Relaxed structures: CuIn5S4Se4

One point defect at a time was put into CuIn5S4Se4: S-on-Se antisite; In vacancy (next to 4 Se). The perfect cell has 28 atoms. Its lattice was held, and the atoms relaxed.

CuIn5S4Se4 (P-42m), relaxed in vdW-DF3-opt1 (Quantum ESPRESSO):
{"group": "P-42m", "cell": {"a": 5.652, "c": 11.19}, "sites": [["Cu", "1a", 0, 0, 0], ["In", "1b", 0.5, 0.5, 0.5], ["In", "4m", 0, 0.5, 0.2256], ["S", "4n", 0.2539, 0.2539, 0.9022], ["Se", "4n", 0.2194, 0.2194, 0.3801]]}

CuIn5S4Se4 (P-42m), relaxed in r2SCAN+D3(BJ)-ATM (our DFT code):
{"group": "P-42m", "cell": {"a": 5.683, "c": 11.246}, "sites": [["Cu", "1a", 0, 0, 0], ["In", "1b", 0.5, 0.5, 0.5], ["In", "4m", 0, 0.5, 0.2259], ["S", "4n", 0.2496, 0.2496, 0.8982], ["Se", "4n", 0.2255, 0.2255, 0.3778]]}

A neutral S-on-Se antisite in CuIn5S4Se4 (P-42m), 28-atom cell, relaxed in r2SCAN (our DFT code):
28
Lattice="5.7137 5.7137 0 -5.7137 5.7137 0 0 -5.7137 11.3465" pbc="T T T"
Cu 0.004 5.718 -0.001
Cu 5.705 5.705 0.01
S -1.411 1.409 1.19
S -4.305 4.303 1.19
S 1.413 4.328 1.202
S -1.386 7.126 1.202
In -0.001 2.864 2.576
In -2.849 5.713 2.576
In 2.847 5.74 2.606
In 0.026 8.56 2.606
S 1.39 7.104 4.195
Se 1.301 1.301 4.278
Se -1.302 4.412 4.29
Se 4.411 4.411 4.293
In -2.881 2.832 5.639
In 2.852 2.852 5.681
Se 1.29 -1.327 7.054
Se -1.327 1.29 7.054
Se 4.417 1.292 7.061
Se 1.292 4.417 7.061
In -0.008 -2.869 8.782
In -2.869 -0.008 8.782
In 2.852 -0.018 8.757
In -0.018 2.852 8.757
S 1.403 1.403 10.142
S -1.408 -1.408 10.174
S -4.309 1.405 10.181
S -1.414 4.299 10.165

A neutral S-on-Se antisite in CuIn5S4Se4 (P-42m), 28-atom cell, relaxed in PBEsol (our DFT code):
28
Lattice="5.6515 5.6515 0 -5.6515 5.6515 0 0 -5.6515 11.1908" pbc="T T T"
Cu 5.644 5.644 0.007
Cu 0.004 5.655 -0.001
S -1.414 1.413 1.125
S -4.239 4.237 1.125
S 1.417 4.261 1.139
S -1.391 7.069 1.139
In -0.001 2.833 2.537
In -2.819 5.651 2.537
In 2.818 5.677 2.566
In 0.025 8.469 2.566
Se 1.249 1.249 4.249
S 1.344 6.995 4.162
Se -1.251 4.401 4.261
Se 4.398 4.398 4.265
In -2.847 2.804 5.562
In 2.819 2.819 5.606
Se 1.239 -1.277 6.928
Se -1.277 1.239 6.928
Se 4.405 1.24 6.936
Se 1.24 4.405 6.936
In 2.821 -0.018 8.641
In -0.018 2.821 8.641
In -0.009 -2.838 8.665
In -2.838 -0.009 8.665
S 1.407 1.407 10.05
S -1.413 -1.413 10.082
S -4.241 1.41 10.089
S -1.419 4.232 10.074

A neutral S-on-Se antisite in CuIn5S4Se4 (P-42m), 28-atom cell, relaxed in vdW-DF3-opt1 (Quantum ESPRESSO):
28
Lattice="5.6523 5.6523 0 -5.6523 5.6523 0 0 -5.6523 11.1899" pbc="T T T"
Cu 5.644 5.644 0.008
S -1.437 1.431 1.11
S -4.221 4.215 1.11
S 1.437 4.241 1.121
S -1.411 7.089 1.121
In -0.002 2.833 2.531
In -2.819 5.65 2.531
In 2.815 5.676 2.562
In 0.024 8.467 2.562
S 1.327 6.979 4.174
Se 1.239 1.239 4.253
Se -1.24 4.412 4.266
Se 4.408 4.408 4.27
In -2.849 2.803 5.561
In 2.819 2.819 5.605
Se 1.229 -1.266 6.922
Se -1.266 1.229 6.922
Se 4.419 1.232 6.927
Se 1.232 4.419 6.927
In 2.823 -0.017 8.645
In -0.017 2.823 8.645
In -0.008 -2.838 8.67
In -2.838 -0.008 8.67
S -1.431 -1.431 10.098
S -4.222 1.43 10.107
S 1.431 1.431 10.064
S -1.44 4.213 10.09
Cu 0.007 0.007 11.185

A neutral S-on-Se antisite in CuIn5S4Se4 (P-42m), 28-atom cell, relaxed in r2SCAN+D3(BJ)-ATM (our DFT code):
28
Lattice="5.6831 5.6831 0 -5.6831 5.6831 0 0 -5.6831 11.2459" pbc="T T T"
Cu 5.674 5.674 0.011
S -1.42 1.416 1.16
S -4.267 4.263 1.16
S 1.42 4.288 1.171
S -1.395 7.103 1.171
In -0.001 2.848 2.547
In -2.835 5.682 2.547
In 2.83 5.708 2.579
In 0.025 8.513 2.579
Se 1.281 1.281 4.249
S 1.368 7.051 4.169
Se -1.282 4.401 4.261
Se 4.399 4.399 4.264
In -2.866 2.817 5.59
In 2.836 2.836 5.631
Se 1.271 -1.307 6.983
Se -1.307 1.271 6.983
Se 4.407 1.274 6.988
Se 1.274 4.407 6.988
In -0.007 -2.853 8.709
In -2.853 -0.007 8.709
In 2.838 -0.016 8.684
In -0.016 2.838 8.684
S -1.415 -1.415 10.104
S -4.27 1.413 10.112
S 1.413 1.413 10.071
S -1.422 4.261 10.095
Cu 0.005 0.005 11.244

A neutral In vacancy (next to 4 Se) in CuIn5S4Se4 (P-42m), 28-atom cell, spin-polarized, relaxed in r2SCAN (our DFT code):
{"group": "I-4m2", "cell": {"a": 8.08, "c": 22.693}, "sites": [["Cu", "2a", 0, 0, 0], ["Cu", "2b", 0, 0, 0.5], ["In", "2c", 0, 0.5, 0.25], ["In", "16j", 0.2438, 0.2543, 0.6141], ["S", "8i", 0, 0.2422, 0.446], ["S", "8i", 0, 0.2486, 0.952], ["Se", "8i", 0, 0.2274, 0.1878], ["Se", "8i", 0, 0.3064, 0.6864]]}

A neutral In vacancy (next to 4 Se) in CuIn5S4Se4 (P-42m), 28-atom cell, spin-polarized, relaxed in PBEsol (our DFT code) (doubtful):
{"group": "I-4m2", "cell": {"a": 7.992, "c": 22.382}, "sites": [["Cu", "2a", 0, 0, 0], ["Cu", "2b", 0, 0, 0.5], ["In", "2c", 0, 0.5, 0.25], ["In", "16j", 0.2436, 0.2563, 0.885], ["S", "8i", 0, 0.2423, 0.4461], ["S", "8i", 0, 0.249, 0.9525], ["Se", "8i", 0, 0.2204, 0.1901], ["Se", "8i", 0, 0.3169, 0.6895]]}

A neutral In vacancy (next to 4 Se) in CuIn5S4Se4 (P-42m), 28-atom cell, spin-polarized, relaxed in r2SCAN+D3(BJ)-ATM (our DFT code):
{"group": "I-4m2", "cell": {"a": 8.037, "c": 22.492}, "sites": [["Cu", "2a", 0, 0, 0], ["Cu", "2b", 0, 0, 0.5], ["In", "2c", 0, 0.5, 0.25], ["In", "16j", 0.2439, 0.2543, 0.6142], ["S", "8i", 0, 0.2445, 0.4463], ["S", "8i", 0, 0.2514, 0.9528], ["Se", "8i", 0, 0.2247, 0.1886], ["Se", "8i", 0, 0.3045, 0.6875]]}
